Relaxed surfaces of TaSe2 (P63mc)

Miller indices refer to the conventional cell with roughly a = 3.5 Å, c = 26.9 Å. A slab's termination, or an adsorbate's site, needn't be the most stable one. Unless it was free, the lattice is the bulk crystal's, which may come from another functional.

A (0001) slab (8 Se and 4 Ta atoms), relaxed in RPBE with the first 8 atoms held:
12
Lattice="3.4263 0 0 -1.7131 2.9673 0 0 0 37.1954" pbc="T T F"
Se 1.713 0.989 10.821
Se 0 0 13.781
Ta 1.713 0.989 15.47
Se 0 0 17.15
Se 0 1.978 20.046
Ta 1.713 0.989 21.729
Se 0 1.978 23.416
Se 0 0 26.376
Se 1.713 0.989 7.407
Ta 0 1.978 9.117
Ta 0 1.978 28.081
Se 0 0 29.788

A (0001) slab (8 Se and 4 Ta atoms), relaxed in RPBE with the first 9 atoms held:
12
Lattice="3.4263 0 0 -1.7131 2.9673 0 0 0 37.1954" pbc="T T F"
Se 1.713 0.989 6.157
Ta 0 1.978 7.867
Se 1.713 0.989 9.571
Se 0 0 12.531
Ta 1.713 0.989 14.22
Se 0 0 15.9
Se 0 1.978 18.796
Ta 1.713 0.989 20.479
Se 0 1.978 22.166
Se 0 0 27.228
Ta 0 1.978 28.931
Se 0 0 30.634

A (0001) slab with N added as an adsorbate (1 N, 24 Se and 12 Ta atoms), relaxed in RPBE with the first 27 atoms held:
37
Lattice="0 5.9345 0 -5.1394 2.9673 0 0 0 37.1954" pbc="T T F"
Se 0 0 6.157
Se -1.713 2.967 6.157
Se -3.426 5.935 6.157
Ta -3.426 1.978 7.864
Ta 0 1.978 7.864
Ta -1.713 4.945 7.864
Se 0 0 9.569
Se -1.713 2.967 9.569
Se -3.426 5.935 9.569
Se -3.426 1.978 12.529
Se 0 1.978 12.529
Se -1.713 4.945 12.529
Ta -1.713 0.989 14.217
Ta -3.426 3.956 14.217
Ta 0 3.956 14.217
Se -3.426 1.978 15.9
Se 0 1.978 15.9
Se -1.713 4.945 15.9
Se 0 0 18.796
Se -1.713 2.967 18.796
Se -3.426 5.935 18.796
Ta -1.713 0.989 20.475
Ta -3.426 3.956 20.475
Ta 0 3.956 20.475
Se 0 0 22.165
Se -1.713 2.967 22.165
Se -3.426 5.935 22.165
Se -1.688 0.975 27.341
Se -0.004 3.942 27.341
Se -3.416 3.967 27.341
Ta -3.416 1.972 29.007
Ta -5.129 4.94 29.055
Ta -1.703 4.939 29.055
Se -1.606 0.927 30.851
Se -0.086 3.895 30.852
Se -3.416 4.061 30.852
N -3.417 1.973 31.12

A (0001) slab with N added as an adsorbate (1 N, 24 Se and 12 Ta atoms), relaxed in RPBE with the first 27 atoms held:
37
Lattice="0 5.9345 0 -5.1394 2.9673 0 0 0 37.1954" pbc="T T F"
Se -1.713 0.989 6.157
Se -3.426 3.956 6.157
Se 0 3.956 6.157
Ta -3.426 1.978 7.867
Ta 0 1.978 7.867
Ta -1.713 4.945 7.867
Se -1.713 0.989 9.571
Se -3.426 3.956 9.571
Se 0 3.956 9.571
Se 0 0 12.531
Se -1.713 2.967 12.531
Se -3.426 5.935 12.531
Ta -1.713 0.989 14.22
Ta -3.426 3.956 14.22
Ta 0 3.956 14.22
Se 0 0 15.9
Se -1.713 2.967 15.9
Se -3.426 5.935 15.9
Se -3.426 1.978 18.796
Se 0 1.978 18.796
Se -1.713 4.945 18.796
Ta -1.713 0.989 20.479
Ta -3.426 3.956 20.479
Ta 0 3.956 20.479
Se -3.426 1.978 22.166
Se 0 1.978 22.166
Se -1.713 4.945 22.166
Se -0.014 0.008 27.369
Se -1.699 2.975 27.369
Se -3.426 5.918 27.369
Ta -3.426 1.978 29.038
Ta 0 1.978 29.083
Ta -1.713 4.945 29.083
Se -0.099 0.057 30.88
Se -1.614 3.024 30.88
Se -3.426 5.82 30.88
N -3.426 1.978 31.152

A (0001) slab with N added as an adsorbate (1 N, 24 Se and 12 Ta atoms), relaxed in RPBE with the first 27 atoms held:
37
Lattice="0 5.9345 0 -5.1394 2.9673 0 0 0 37.1954" pbc="T T F"
Se 0 0 6.157
Se -1.713 2.967 6.157
Se -3.426 5.935 6.157
Ta -3.426 1.978 7.864
Ta 0 1.978 7.864
Ta -1.713 4.945 7.864
Se 0 0 9.569
Se -1.713 2.967 9.569
Se -3.426 5.935 9.569
Se -3.426 1.978 12.529
Se 0 1.978 12.529
Se -1.713 4.945 12.529
Ta -1.713 0.989 14.217
Ta -3.426 3.956 14.217
Ta 0 3.956 14.217
Se -3.426 1.978 15.9
Se 0 1.978 15.9
Se -1.713 4.945 15.9
Se 0 0 18.796
Se -1.713 2.967 18.796
Se -3.426 5.935 18.796
Ta -1.713 0.989 20.475
Ta -3.426 3.956 20.475
Ta 0 3.956 20.475
Se 0 0 22.165
Se -1.713 2.967 22.165
Se -3.426 5.935 22.165
Se -1.793 1.035 27.384
Se 0 3.864 27.384
Se -3.346 4.002 27.384
N 0 0 29.154
Ta -3.359 1.939 29.179
Ta 0 2.056 29.179
Ta -1.781 4.906 29.179
Se -1.784 1.03 30.976
Se 0 3.874 30.976
Se -3.355 3.997 30.976
